Relaxed point defects in Zr2S3Se3 (Pm)

Each is one defect in a periodic cell, named by the atoms that it adds and removes. Nearby atoms may have rearranged, and its site needn't be the most stable one. Unless it was free, the lattice is the bulk crystal's, which may come from another functional.

Se in place of one Zr atom (S18Se19Zr11, charge -2), loosely relaxed in r2SCAN+rVV10:
48
Lattice="3.9916 0 9.2144 10.4617 0 0.0363 0 11.0824 0" pbc="T T T"
Se 4.436 11.069 1.411
Se 4.416 3.743 1.528
Se 9.635 3.675 1.493
Se 4.428 7.357 1.5
Se 9.62 11.047 1.492
Se 9.676 7.336 1.598
S 2.224 0.004 1.733
S 7.4 0.001 1.699
S 2.197 3.715 1.742
S 2.208 7.392 1.738
S 7.426 3.74 1.798
S 7.449 7.361 1.773
Zr 3.353 1.84 3.22
Zr 8.527 1.816 3.243
Zr 3.339 9.256 3.228
Zr 3.299 5.538 3.268
Zr 8.549 5.532 3.302
Zr 8.504 9.231 3.257
S 5.934 1.925 4.122
S 11.185 1.858 4.128
S 5.924 9.155 4.117
S 11.132 9.224 4.147
S 5.924 5.54 4.195
S 11.156 5.53 4.181
S 3.529 0.005 4.953
S 8.356 0 4.977
S 3.302 3.675 5.078
S 8.523 3.672 5.106
S 3.35 7.397 5.072
S 8.56 7.402 5.114
Zr 5.936 11.079 5.933
Zr 11.05 3.647 5.988
Zr 5.898 3.671 6.023
Zr 5.953 7.412 6.022
Zr 11.256 7.412 5.985
Se 11.164 11.08 5.976
Se 12.022 1.644 7.631
Se 4.665 1.882 7.637
Se 7.203 9.202 7.627
Se 10.34 9.456 7.646
Se 7.099 1.79 7.678
Se 12.326 5.28 7.678
Se 7.131 5.488 7.669
Se 4.737 5.609 7.705
Se 10.011 5.811 7.733
Se 4.768 9.31 7.684
Se 9.828 2.402 8.048
Se 12.546 8.668 7.976

Se in place of one Zr atom (S18Se19Zr11, charge +1, atomic moments summing to 0.7 μB), relaxed in r2SCAN+rVV10:
48
Lattice="3.9916 0 9.2144 10.4617 0 0.0363 0 11.0824 0" pbc="T T T"
Se 4.409 3.729 1.481
Se 9.614 3.66 1.51
Se 4.412 7.343 1.483
Se 9.628 7.41 1.528
Se 4.418 11.075 1.465
Se 9.602 11.078 1.518
S 2.199 0.002 1.708
S 7.383 0.002 1.746
S 2.184 3.737 1.724
S 2.187 7.345 1.719
S 7.402 3.699 1.808
S 7.412 7.39 1.793
Zr 3.312 1.893 3.155
Zr 3.311 9.185 3.153
Zr 8.491 1.806 3.282
Zr 3.303 5.542 3.268
Zr 8.528 5.539 3.265
Zr 8.492 9.275 3.283
S 11.19 1.825 4.145
S 11.189 9.252 4.141
S 5.874 1.822 4.177
S 5.907 5.537 4.181
S 11.136 5.543 4.165
S 5.876 9.25 4.176
S 3.359 11.076 4.993
S 3.302 3.672 5.07
S 8.547 3.684 5.099
S 3.299 7.41 5.075
S 8.545 7.398 5.098
S 8.5 11.081 5.094
Se 11.639 0.002 5.775
Zr 5.913 3.68 6.009
Zr 11.124 3.706 5.983
Zr 5.913 7.394 6.006
Zr 11.13 7.381 5.987
Zr 6.008 11.076 6.065
Se 12.314 1.814 7.617
Se 7.132 5.535 7.631
Se 12.311 9.262 7.63
Se 4.782 1.862 7.748
Se 7.177 1.855 7.659
Se 4.75 5.543 7.723
Se 12.349 5.535 7.671
Se 4.774 9.218 7.747
Se 7.168 9.211 7.673
Se 9.988 5.541 7.814
Se 10.004 2.118 7.91
Se 10.002 8.972 7.902

Se in place of one Zr atom (S18Se19Zr11, charge -1, atomic moments summing to 0.7 μB), relaxed in r2SCAN+rVV10:
48
Lattice="3.9916 0 9.2144 10.4617 0 0.0363 0 11.0824 0" pbc="T T T"
Se 4.44 11.068 1.439
Se 4.421 3.724 1.51
Se 9.651 3.676 1.516
Se 4.417 7.362 1.498
Se 9.626 11.056 1.499
Se 9.664 7.35 1.564
S 2.227 0.005 1.735
S 2.201 3.712 1.748
S 7.406 11.079 1.717
S 7.435 3.724 1.786
S 2.199 7.388 1.759
S 7.442 7.366 1.775
Zr 3.357 1.844 3.22
Zr 8.521 1.821 3.243
Zr 3.343 9.248 3.229
Zr 3.309 5.537 3.27
Zr 8.55 5.534 3.297
Zr 8.508 9.234 3.256
S 11.172 1.847 4.133
S 5.932 1.886 4.138
S 5.926 9.189 4.136
S 11.145 9.232 4.143
S 5.926 5.538 4.188
S 11.158 5.534 4.193
S 3.474 0.004 4.989
S 8.408 0.001 5.014
S 3.307 3.675 5.08
S 8.535 3.672 5.104
S 3.336 7.398 5.082
S 8.56 7.402 5.11
Se 11.17 -0.001 5.853
Zr 5.907 3.674 6.018
Zr 11.083 3.67 6.022
Zr 5.941 7.403 6.015
Zr 11.22 7.397 6.018
Zr 5.933 11.078 5.975
Se 12.146 1.65 7.59
Se 10.194 9.455 7.602
Se 7.124 1.793 7.661
Se 4.699 1.891 7.675
Se 12.341 5.341 7.691
Se 7.133 5.487 7.66
Se 4.742 5.607 7.707
Se 9.998 5.757 7.749
Se 7.168 9.186 7.662
Se 4.746 9.304 7.677
Se 12.461 8.825 7.92
Se 9.891 2.259 7.986

Se in place of one Zr atom (S18Se19Zr11, charge +3, atomic moments summing to 0.7 μB), loosely relaxed in r2SCAN+rVV10:
48
Lattice="3.9916 0 9.2144 10.4617 0 0.0363 0 11.0824 0" pbc="T T T"
Se 4.449 11.074 1.434
Se 4.412 3.732 1.481
Se 9.605 3.664 1.507
Se 4.413 7.336 1.485
Se 9.609 7.406 1.504
Se 9.574 11.078 1.486
S 2.229 0.002 1.684
S 2.196 3.728 1.723
S 2.196 7.364 1.715
S 7.364 0.002 1.772
S 7.399 3.705 1.827
S 7.402 7.387 1.809
Zr 3.348 1.875 3.146
Zr 3.35 9.207 3.144
Zr 8.48 1.806 3.272
Zr 3.309 5.545 3.26
Zr 8.524 5.537 3.27
Zr 8.479 9.259 3.263
S 11.178 9.282 4.048
S 11.17 1.797 4.053
S 11.144 5.55 4.113
S 5.888 1.803 4.201
S 5.91 5.538 4.184
S 5.89 9.267 4.197
S 3.266 11.077 5.023
S 3.301 3.662 5.062
S 8.574 3.681 5.107
S 3.3 7.421 5.07
S 8.574 7.399 5.107
S 8.565 11.075 5.129
Se 11.442 11.075 5.536
Zr 11.144 3.716 5.891
Zr 11.155 7.373 5.899
Zr 5.923 3.686 6.021
Zr 5.92 7.392 6.023
Zr 6.016 11.075 6.113
Se 7.18 5.522 7.607
Se 12.399 5.527 7.6
Se 7.155 1.867 7.691
Se 12.207 1.919 7.655
Se 7.148 9.183 7.701
Se 12.201 9.168 7.664
Se 4.784 1.873 7.762
Se 4.817 5.554 7.793
Se 4.781 9.223 7.755
Se 10.007 2.469 8.031
Se 10.11 5.535 8.007
Se 10.005 8.628 8.024

Se in place of one S atom (S17Se19Zr12, charge +2), relaxed in r2SCAN+rVV10:
48
Lattice="3.9916 0 9.2144 10.4617 0 0.0363 0 11.0824 0" pbc="T T T"
Se 4.423 3.654 1.491
Se 9.635 3.686 1.5
Se 4.419 7.324 1.485
Se 9.629 7.382 1.492
Se 4.419 11.042 1.487
Se 9.632 11.07 1.503
S 2.203 3.671 1.752
S 7.422 3.683 1.782
S 2.2 7.33 1.754
S 7.418 7.374 1.786
S 2.202 11.056 1.767
S 7.418 11.071 1.788
Zr 3.325 1.842 3.222
Zr 3.325 9.183 3.203
Zr 8.54 1.816 3.267
Zr 3.326 5.506 3.252
Zr 8.542 5.505 3.269
Zr 8.536 9.2 3.267
S 5.92 1.818 4.189
S 11.148 1.849 4.171
S 5.918 5.514 4.175
S 11.155 5.545 4.167
S 5.921 9.216 4.19
S 11.146 9.251 4.167
S 3.31 3.639 5.104
S 8.556 3.673 5.11
S 3.317 7.344 5.096
S 8.561 7.363 5.108
S 8.556 11.063 5.116
Se 3.32 11.011 5.182
Zr 11.145 7.435 5.948
Zr 11.095 0.053 5.985
Zr 5.921 3.671 6.003
Zr 11.138 3.731 5.958
Zr 5.929 7.355 5.998
Zr 5.976 11.062 6.051
Se 7.197 9.134 7.647
Se 7.153 1.807 7.699
Se 12.332 1.801 7.714
Se 7.148 5.466 7.669
Se 12.354 5.5 7.69
Se 12.378 9.163 7.681
Se 4.78 1.871 7.76
Se 9.973 1.876 7.801
Se 4.778 5.553 7.76
Se 9.998 5.556 7.79
Se 4.835 9.237 7.806
Se 10.029 9.227 7.85

Se in place of one S atom (S17Se19Zr12, charge -2), relaxed in r2SCAN+rVV10:
48
Lattice="3.9916 0 9.2144 10.4617 0 0.0363 0 11.0824 0" pbc="T T T"
Se 4.432 3.688 1.489
Se 9.659 3.675 1.527
Se 4.433 7.35 1.498
Se 9.659 7.364 1.526
Se 4.431 11.066 1.496
Se 9.656 11.06 1.529
S 2.191 3.691 1.745
S 2.193 7.345 1.75
S 7.424 3.674 1.788
S 7.424 7.368 1.787
S 2.195 11.065 1.754
S 7.424 11.062 1.796
Zr 3.316 1.855 3.215
Zr 3.316 9.194 3.213
Zr 8.547 1.831 3.276
Zr 3.316 5.517 3.257
Zr 8.547 5.522 3.274
Zr 8.547 9.211 3.276
S 5.939 1.824 4.2
S 11.158 1.817 4.213
S 5.933 5.518 4.184
S 11.162 5.519 4.212
S 5.938 9.214 4.2
S 11.158 9.217 4.209
S 3.327 3.671 5.069
S 8.56 3.677 5.095
S 3.328 7.371 5.063
S 8.56 7.366 5.095
Se 3.328 11.063 5.132
S 8.56 11.062 5.101
Zr 5.939 3.679 6.05
Zr 11.165 3.664 6.069
Zr 5.938 7.357 6.052
Zr 11.165 7.371 6.072
Zr 5.98 11.057 6.09
Zr 11.126 11.052 6.107
Se 4.699 1.831 7.692
Se 9.909 1.829 7.724
Se 12.406 1.834 7.692
Se 7.197 1.855 7.673
Se 4.682 5.512 7.678
Se 7.19 5.527 7.661
Se 9.915 5.512 7.689
Se 12.421 5.526 7.663
Se 4.693 9.194 7.687
Se 7.2 9.197 7.673
Se 9.902 9.19 7.72
Se 12.411 9.213 7.694

S in place of one Zr atom (S19Se18Zr11, charge +2), loosely relaxed in r2SCAN+rVV10:
48
Lattice="3.9916 0 9.2144 10.4617 0 0.0363 0 11.0824 0" pbc="T T T"
Se 4.447 11.075 1.441
Se 9.61 3.649 1.52
Se 4.422 3.734 1.507
Se 4.43 7.335 1.507
Se 9.628 7.427 1.541
Se 9.555 11.081 1.49
S 2.225 0.004 1.667
S 2.196 3.726 1.725
S 2.203 7.351 1.711
S 7.346 0.002 1.766
S 7.399 3.708 1.835
S 7.415 7.387 1.815
Zr 3.341 1.877 3.145
Zr 3.331 9.198 3.132
Zr 8.46 1.801 3.285
Zr 3.305 5.541 3.276
Zr 8.532 5.541 3.28
Zr 8.468 9.286 3.286
S 11.182 1.741 4.082
S 11.146 5.537 4.141
S 11.174 9.331 4.058
S 5.868 1.797 4.21
S 5.909 5.539 4.205
S 5.866 9.283 4.208
S 3.187 11.068 5.018
S 8.556 0.004 5.133
S 3.296 3.654 5.066
S 8.574 3.676 5.108
S 3.296 7.43 5.067
S 8.569 7.408 5.105
S 11.545 0.022 5.405
Zr 11.146 3.698 5.942
Zr 11.159 7.405 5.918
Zr 5.92 3.677 6.036
Zr 5.923 7.401 6.029
Zr 6.061 11.077 6.122
Se 12.228 1.839 7.591
Se 7.17 5.536 7.617
Se 12.388 5.536 7.617
Se 12.251 9.165 7.635
Se 4.765 1.857 7.745
Se 7.161 1.879 7.717
Se 7.161 9.188 7.726
Se 4.799 5.553 7.78
Se 4.776 9.231 7.752
Se 10.004 2.347 7.972
Se 10.083 5.556 7.958
Se 10.018 8.721 7.963

S in place of one Zr atom (S19Se18Zr11, charge +4), loosely relaxed in r2SCAN+rVV10:
48
Lattice="3.9916 0 9.2144 10.4617 0 0.0363 0 11.0824 0" pbc="T T T"
Se 4.111 4.206 0.83
Se 4.384 7.633 1.301
Se 4.367 10.489 1.292
Se 9.561 3.658 1.466
Se 9.644 7.383 1.491
Se 9.626 11.078 1.51
S 2.285 10.8 1.641
S 7.351 3.76 1.708
S 2.234 7.485 1.71
S 7.411 11.008 1.7
S 2.217 3.835 1.757
S 7.432 7.404 1.764
Zr 8.361 1.851 3.138
Zr 8.534 5.526 3.211
Zr 3.303 5.61 3.22
Zr 8.562 9.23 3.246
Zr 3.277 9.257 3.403
S 3.024 1.856 3.97
S 5.876 1.849 4.143
S 5.89 5.493 4.118
S 5.889 9.315 4.107
S 11.339 1.842 4.236
S 11.201 5.516 4.174
S 11.174 9.261 4.222
S 8.592 0.054 5.056
S 8.601 3.648 5.062
S 3.33 7.323 5.116
S 8.538 7.333 5.116
S 3.302 0.151 5.241
S 3.299 3.603 5.166
Zr 5.936 7.51 5.817
Zr 5.996 0.062 5.992
Zr 6.045 3.624 5.995
Zr 11.184 7.373 6.012
Zr 11.15 3.72 6.106
Zr 11.12 11.064 6.131
Se 7.134 9.155 7.55
Se 4.749 9.272 7.626
Se 7.187 1.783 7.698
Se 4.808 1.884 7.731
Se 4.946 5.541 7.717
Se 12.462 5.515 7.706
Se 9.969 9.207 7.709
Se 12.364 9.186 7.714
Se 12.352 1.839 7.756
Se 9.971 1.88 7.781
Se 7.302 5.431 7.834
Se 10.086 5.603 7.772

S in place of one Zr atom (S19Se18Zr11, charge -2), loosely relaxed in r2SCAN+rVV10:
48
Lattice="3.9916 0 9.2144 10.4617 0 0.0363 0 11.0824 0" pbc="T T T"
Se 4.418 11.072 1.437
Se 4.409 3.719 1.537
Se 9.633 3.677 1.483
Se 4.438 7.36 1.494
Se 9.644 11.057 1.497
Se 9.679 7.335 1.574
S 7.423 0.001 1.723
S 2.191 3.693 1.732
S 2.219 7.376 1.713
S 2.205 11.074 1.744
S 7.424 3.726 1.792
S 7.458 7.389 1.775
Zr 3.316 1.825 3.249
Zr 3.299 5.529 3.244
Zr 3.313 9.24 3.239
Zr 8.554 1.823 3.259
Zr 8.548 5.536 3.278
Zr 8.551 9.237 3.273
S 5.928 1.908 4.128
S 11.156 1.898 4.135
S 5.934 9.164 4.12
S 11.169 9.173 4.13
S 5.926 5.535 4.182
S 11.155 5.533 4.15
S 8.396 0.004 5
S 3.487 11.067 4.982
S 3.295 3.679 5.077
S 8.507 3.692 5.1
S 3.367 7.371 5.061
S 8.567 7.395 5.104
Zr 11.035 3.658 5.933
Zr 11.273 7.423 5.923
Zr 5.935 11.074 5.924
Zr 5.888 3.674 6.017
Zr 5.966 7.403 6.013
S 11.137 0.032 6.21
Se 11.919 1.56 7.629
Se 4.638 1.864 7.605
Se 7.229 9.21 7.603
Se 10.424 9.548 7.642
Se 7.053 1.798 7.702
Se 12.309 5.248 7.684
Se 7.134 5.489 7.671
Se 4.734 5.602 7.693
Se 10.022 5.876 7.734
Se 4.815 9.295 7.705
Se 12.573 8.641 7.928
Se 9.797 2.481 8.022

S in place of one Zr atom (S19Se18Zr11, charge -4), loosely relaxed in r2SCAN+rVV10:
48
Lattice="3.9916 0 9.2144 10.4617 0 0.0363 0 11.0824 0" pbc="T T T"
S 2.152 4.263 1.433
Se 4.288 3.687 1.53
Se 4.387 7.397 1.523
S 1.823 10.478 1.519
Se 4.714 0.09 1.619
Se 9.771 3.631 1.63
Se 9.716 7.351 1.556
Se 9.833 10.994 1.641
S 2.829 1.251 1.73
S 7.494 3.717 1.762
S 7.485 7.403 1.783
S 7.472 0.027 1.854
S 2.209 7.461 1.905
Zr 8.57 1.815 3.332
Zr 3.306 5.471 3.303
Zr 8.578 5.517 3.286
Zr 8.598 9.266 3.28
Zr 3.343 9.392 3.258
S 6.024 1.849 4.202
S 5.961 5.536 4.16
S 11.152 5.549 4.235
S 5.98 9.24 4.177
S 11.075 1.837 4.276
S 11.141 9.206 4.282
S 3.3 3.72 5.101
S 8.564 3.73 5.138
S 3.339 7.436 5.075
S 8.563 7.382 5.116
S 3.306 11.07 5.11
S 8.57 11.042 5.166
Zr 5.899 0.036 5.96
Zr 11.196 0.021 6.035
Zr 5.897 3.665 5.956
Zr 11.209 3.677 6.016
Zr 5.921 7.404 5.978
Zr 11.173 7.382 6.072
Se 7.162 1.868 7.608
Se 7.125 5.557 7.611
Se 12.409 1.859 7.686
Se 4.741 5.549 7.657
Se 12.375 5.547 7.739
Se 4.727 9.215 7.652
Se 7.106 9.264 7.67
Se 4.784 1.831 7.765
Se 10.02 1.848 7.805
Se 9.981 5.522 7.757
Se 9.964 9.215 7.754
Se 12.353 9.236 7.756

S in place of one Zr atom (S19Se18Zr11, charge +3, atomic moments summing to 0.6 μB), loosely relaxed in r2SCAN+rVV10:
48
Lattice="3.9916 0 9.2144 10.4617 0 0.0363 0 11.0824 0" pbc="T T T"
Se 4.457 0.002 1.417
Se 9.6 3.642 1.533
Se 4.419 3.72 1.46
Se 4.421 7.343 1.483
Se 9.616 7.421 1.537
Se 9.549 11.076 1.495
S 2.235 0.013 1.65
S 2.199 3.726 1.72
S 2.199 7.36 1.721
S 7.338 0.003 1.765
S 7.395 3.708 1.841
S 7.405 7.372 1.82
Zr 3.348 1.872 3.128
Zr 3.35 9.218 3.117
Zr 8.45 1.792 3.287
Zr 3.309 5.536 3.273
Zr 8.534 5.54 3.297
Zr 8.447 9.274 3.273
S 11.177 9.36 4.044
S 11.173 1.727 4.063
S 5.862 1.8 4.208
S 5.914 5.533 4.192
S 11.153 5.534 4.17
S 5.867 9.272 4.202
S 3.149 11.077 5.002
S 3.287 3.645 5.065
S 8.589 3.666 5.119
S 3.287 7.44 5.055
S 8.585 7.415 5.111
S 8.563 11.075 5.133
S 11.495 11.075 5.266
Zr 5.919 3.687 6.026
Zr 11.159 3.709 5.993
Zr 5.921 7.38 6.02
Zr 11.169 7.382 5.968
Zr 6.075 11.079 6.101
Se 7.164 5.518 7.619
Se 4.782 1.863 7.739
Se 7.15 1.874 7.703
Se 12.262 1.937 7.709
Se 12.387 5.542 7.675
Se 12.288 9.099 7.728
Se 7.146 9.173 7.706
Se 4.786 9.253 7.734
Se 4.801 5.568 7.791
Se 10.059 5.586 7.919
Se 10.023 2.263 8.009
Se 10.031 8.812 7.967

S in place of one Zr atom (S19Se18Zr11, charge +1, atomic moments summing to 0.7 μB), loosely relaxed in r2SCAN+rVV10:
48
Lattice="3.9916 0 9.2144 10.4617 0 0.0363 0 11.0824 0" pbc="T T T"
Se 9.613 3.636 1.515
Se 4.411 3.719 1.483
Se 4.413 7.346 1.479
Se 9.619 7.41 1.522
Se 4.412 11.071 1.478
Se 9.597 11.078 1.528
S 2.19 0.01 1.705
S 2.185 3.733 1.725
S 2.186 7.338 1.706
S 7.379 0 1.76
S 7.404 3.689 1.822
S 7.406 7.392 1.799
Zr 3.28 9.176 3.145
Zr 3.307 1.894 3.161
Zr 8.49 1.789 3.311
Zr 3.305 5.54 3.263
Zr 8.528 5.535 3.265
Zr 8.496 9.274 3.293
S 11.186 9.257 4.134
S 5.865 1.811 4.19
S 11.207 1.803 4.182
S 5.909 5.535 4.181
S 11.137 5.533 4.16
S 5.856 9.264 4.187
S 3.303 11.064 5.014
S 3.301 3.677 5.072
S 8.549 3.684 5.107
S 3.299 7.404 5.069
S 8.54 7.394 5.098
S 8.512 11.071 5.12
S 11.768 0.057 5.723
Zr 5.911 3.678 6.014
Zr 11.118 3.722 6.005
Zr 5.907 7.395 6.005
Zr 11.134 7.408 5.956
Zr 6.028 11.074 6.077
Se 12.303 1.744 7.546
Se 7.122 5.534 7.64
Se 12.301 9.31 7.575
Se 4.785 1.855 7.745
Se 7.18 1.857 7.669
Se 4.739 5.546 7.715
Se 12.339 5.545 7.685
Se 7.165 9.196 7.681
Se 9.98 5.589 7.805
Se 4.775 9.226 7.752
Se 10.031 2.101 7.901
Se 10.025 8.998 7.885

S in place of one Zr atom (S19Se18Zr11, charge -1, atomic moments summing to 0.7 μB), loosely relaxed in r2SCAN+rVV10:
48
Lattice="3.9916 0 9.2144 10.4617 0 0.0363 0 11.0824 0" pbc="T T T"
Se 4.422 3.711 1.52
Se 9.652 3.677 1.523
Se 4.414 7.371 1.497
Se 4.44 11.065 1.451
Se 9.628 11.065 1.507
Se 9.66 7.347 1.569
S 2.226 0.001 1.739
S 7.409 11.078 1.732
S 2.203 3.705 1.754
S 7.436 3.725 1.791
S 2.197 7.394 1.768
S 7.441 7.37 1.798
Zr 3.346 1.834 3.235
Zr 3.338 9.249 3.242
Zr 8.525 1.826 3.256
Zr 3.311 5.54 3.266
Zr 8.55 5.53 3.302
Zr 8.52 9.241 3.273
S 11.162 1.831 4.136
S 5.928 1.89 4.148
S 11.152 9.253 4.15
S 5.924 5.535 4.182
S 11.158 5.533 4.202
S 5.927 9.186 4.156
S 8.415 0.013 5.029
S 3.463 11.079 5.004
S 3.299 3.677 5.078
S 8.53 3.676 5.115
S 3.338 7.392 5.087
S 8.567 7.398 5.112
S 11.172 11.081 5.814
Zr 5.93 0.002 5.982
Zr 11.072 3.646 6.007
Zr 5.9 3.685 6.019
Zr 5.944 7.384 6.02
Zr 11.228 7.42 6.002
Se 12.064 1.548 7.5
Se 10.283 9.563 7.516
Se 7.186 9.198 7.63
Se 7.098 1.823 7.675
Se 4.682 1.88 7.651
Se 12.336 5.321 7.667
Se 7.135 5.491 7.67
Se 4.743 5.587 7.72
Se 10.006 5.782 7.733
Se 4.772 9.283 7.68
Se 12.46 8.803 7.937
Se 9.902 2.274 8.007

S in place of one Zr atom (S19Se18Zr11, charge -3, atomic moments summing to 0.6 μB), loosely relaxed in r2SCAN+rVV10:
48
Lattice="3.9916 0 9.2144 10.4617 0 0.0363 0 11.0824 0" pbc="T T T"
S 2.128 4.271 1.434
Se 4.262 3.698 1.495
Se 4.385 7.42 1.535
S 1.843 10.512 1.528
Se 9.757 3.63 1.633
Se 9.713 7.35 1.563
Se 9.832 10.995 1.633
Se 4.745 0.183 1.673
S 2.876 1.259 1.78
S 7.49 3.699 1.775
S 7.485 7.399 1.788
S 7.493 11.081 1.843
S 2.208 7.471 1.903
Zr 8.576 1.811 3.339
Zr 3.295 5.462 3.307
Zr 8.573 5.516 3.285
Zr 3.35 9.344 3.321
Zr 8.608 9.25 3.288
S 5.948 5.538 4.143
S 11.08 1.834 4.245
S 6.027 1.852 4.206
S 11.149 5.549 4.245
S 5.969 9.234 4.176
S 11.155 9.209 4.276
S 3.297 3.707 5.083
S 8.561 3.725 5.136
S 3.334 7.411 5.087
S 8.56 7.38 5.12
S 3.306 11.069 5.101
S 8.571 11.032 5.162
Zr 5.892 3.688 5.947
Zr 5.903 0.029 5.964
Zr 11.191 0.025 6.025
Zr 11.197 3.659 6.012
Zr 5.921 7.38 5.979
Zr 11.165 7.388 6.077
Se 7.17 1.873 7.586
Se 7.122 5.555 7.61
Se 4.721 9.213 7.644
Se 12.417 1.844 7.668
Se 9.978 5.522 7.743
Se 12.371 5.531 7.705
Se 4.739 5.555 7.665
Se 9.96 9.242 7.747
Se 12.349 9.249 7.749
Se 7.102 9.255 7.67
Se 4.788 1.845 7.753
Se 10.027 1.843 7.812

S in place of one Se atom (S19Se17Zr12, charge -2), loosely relaxed in r2SCAN+rVV10:
48
Lattice="3.9916 0 9.2144 10.4617 0 0.0363 0 11.0824 0" pbc="T T T"
Se 4.431 3.692 1.482
Se 9.643 3.687 1.494
Se 4.437 7.382 1.496
Se 9.652 7.383 1.513
Se 4.434 11.081 1.489
Se 9.642 11.079 1.494
S 2.2 3.695 1.745
S 2.204 11.08 1.745
S 7.416 3.697 1.77
S 2.204 7.384 1.756
S 7.422 7.386 1.779
S 7.417 11.076 1.771
Zr 3.323 1.849 3.234
Zr 3.325 5.536 3.24
Zr 3.326 9.236 3.24
Zr 8.539 1.846 3.252
Zr 8.545 5.537 3.263
Zr 8.545 9.239 3.264
S 5.933 1.846 4.169
S 11.157 1.841 4.172
S 5.936 5.535 4.177
S 11.167 5.532 4.198
S 5.937 9.232 4.183
S 11.168 9.235 4.193
S 3.335 0.003 5.051
S 8.562 0.006 5.08
S 3.333 3.689 5.054
S 8.561 3.684 5.079
S 3.335 7.386 5.06
S 8.564 7.386 5.083
Zr 5.937 0.01 6.045
Zr 5.935 3.68 6.043
Zr 5.942 7.377 6.035
Zr 11.177 0.016 6.06
Zr 11.177 3.661 6.059
Zr 11.173 7.385 6.052
S 12.361 1.842 7.486
Se 4.657 1.845 7.646
Se 7.185 1.853 7.645
Se 7.188 9.239 7.648
Se 9.951 1.839 7.703
Se 4.698 5.529 7.683
Se 7.189 5.542 7.654
Se 9.929 5.525 7.679
Se 12.425 5.53 7.653
Se 4.697 9.223 7.672
Se 9.928 9.228 7.681
Se 12.423 9.249 7.66

S in place of one Se atom (S19Se17Zr12, charge -1, atomic moments summing to 0.7 μB), relaxed in r2SCAN+rVV10:
48
Lattice="3.9916 0 9.2144 10.4617 0 0.0363 0 11.0824 0" pbc="T T T"
Se 4.424 3.687 1.488
Se 9.645 3.683 1.498
Se 4.428 7.381 1.498
Se 9.655 7.382 1.518
Se 4.425 11.076 1.49
Se 9.644 11.077 1.496
S 2.203 3.697 1.746
S 2.205 11.08 1.744
S 7.427 3.699 1.768
S 2.206 7.388 1.756
S 7.435 7.389 1.777
S 7.427 11.077 1.768
Zr 3.32 1.845 3.236
Zr 3.323 5.536 3.244
Zr 3.323 9.237 3.244
Zr 8.545 1.844 3.253
Zr 8.552 5.535 3.265
Zr 8.552 9.24 3.266
S 5.929 1.843 4.161
S 11.155 1.841 4.159
S 5.933 5.534 4.17
S 11.166 5.53 4.195
S 5.935 9.233 4.171
S 11.167 9.238 4.19
S 3.329 0.003 5.064
S 8.561 0.007 5.089
S 3.327 3.687 5.064
S 8.559 3.683 5.087
S 3.329 7.387 5.071
S 8.563 7.387 5.09
Zr 5.931 0.009 6.022
Zr 11.171 0.026 6.034
Zr 5.928 3.677 6.021
Zr 11.168 3.652 6.034
Zr 5.935 7.382 6.009
Zr 11.168 7.387 6.03
S 12.339 1.845 7.492
Se 7.166 1.849 7.63
Se 7.157 5.541 7.648
Se 7.157 9.238 7.65
Se 4.691 1.843 7.668
Se 9.998 1.837 7.738
Se 4.729 5.535 7.694
Se 9.961 5.524 7.692
Se 12.391 5.521 7.653
Se 4.729 9.224 7.69
Se 9.961 9.236 7.696
Se 12.391 9.26 7.662

Se in place of one S atom (S35Se37Zr24, charge +1, atomic moments summing to 0.7 μB), relaxed in r2SCAN+rVV10:
96
Lattice="6.4701 -7.3883 -9.1782 6.4701 7.3883 -9.1782 9.2224 -7.3883 9.2326" pbc="T T T"
Se 12.108 -0.004 -16.87
Zr 11.03 -1.849 -15.129
Zr 11.03 1.848 -15.131
S 13.629 -1.84 -14.217
S 11.027 -3.696 -13.287
S 16.263 -3.688 -13.263
S 11.015 0.001 -13.286
Zr 13.624 -3.696 -12.4
Zr 13.572 0 -12.359
Se 9.593 -5.545 -10.773
Se 14.821 -5.549 -10.759
Se 9.602 -1.85 -10.786
Se 14.806 -1.859 -10.76
Se 9.596 1.839 -10.778
Se 12.51 -5.536 -10.656
Se 17.75 -5.523 -10.639
Se 12.496 -1.865 -10.622
Se 10.874 -7.389 -7.682
Se 16.097 -7.387 -7.66
Se 5.639 -3.696 -7.692
Se 10.873 -3.678 -7.688
Se 16.096 -3.695 -7.662
Se 5.639 -0.002 -7.694
Se 10.87 -0.002 -7.67
Se 5.639 3.695 -7.692
S 8.679 -7.387 -7.414
S 13.905 -7.384 -7.386
S 19.138 -7.387 -7.376
S 8.677 -3.67 -7.423
S 13.905 -3.692 -7.389
S 8.678 0 -7.401
S 13.907 0.005 -7.393
S 8.677 3.67 -7.421
Zr 9.792 -9.259 -5.967
Zr 9.793 -5.518 -5.967
Zr 4.56 -1.847 -5.951
Zr 4.56 1.847 -5.952
Zr 15.02 -9.235 -5.914
Zr 15.02 -5.538 -5.913
Zr 9.793 -1.846 -5.924
Zr 15.021 -1.845 -5.916
Zr 9.794 1.842 -5.924
S 12.402 -9.227 -5.021
S 17.626 -9.235 -5.015
S 7.16 -5.549 -5.041
S 12.403 -5.545 -5.015
S 17.627 -5.538 -5.015
S 7.165 -1.848 -5.043
S 12.396 -1.843 -5.03
S 7.165 1.848 -5.049
S 12.396 1.849 -5.025
S 15.029 -11.082 -4.072
S 15.042 -7.387 -4.068
S 4.557 -3.693 -4.11
S 9.792 -3.7 -4.085
S 15.029 -3.689 -4.072
S 4.558 0.002 -4.11
S 9.792 -0.001 -4.077
S 15.027 0.001 -4.072
Se 9.792 -7.388 -4.01
Zr 12.394 -11.076 -3.2
Zr 17.619 -11.079 -3.195
Zr 12.454 -7.388 -3.157
Zr 17.62 -7.386 -3.195
Zr 7.154 -3.7 -3.22
Zr 12.394 -3.685 -3.2
Zr 17.619 -3.692 -3.195
Zr 7.161 0.004 -3.22
Zr 12.387 0.002 -3.198
Se 13.592 -12.943 -1.571
Se 8.331 -5.557 -1.571
Se 3.124 -1.853 -1.597
Se 8.351 -1.861 -1.586
Se 13.592 -1.845 -1.566
Se 13.619 -9.276 -1.547
Se 11.3 -5.527 -1.458
Se 13.613 -5.516 -1.542
Se 6.04 -1.828 -1.484
Se 11.28 -1.832 -1.457
Se 16.507 -12.916 -1.433
Se 11.306 -9.219 -1.444
Se 16.516 -9.22 -1.424
Se 6.019 -5.503 -1.449
Se 16.51 -5.532 -1.433
Se 16.508 -1.837 -1.432
Se 9.629 -7.387 1.519
Se 4.402 -3.714 1.493
Se 9.625 -3.695 1.517
S 12.669 -11.08 1.802
S 12.669 -7.386 1.801
S 7.434 -3.691 1.791
S 12.669 -3.691 1.801
Zr 8.55 -5.541 3.265
S 11.157 -9.233 4.165
S 11.157 -5.54 4.165
Zr 11.148 -7.385 5.984
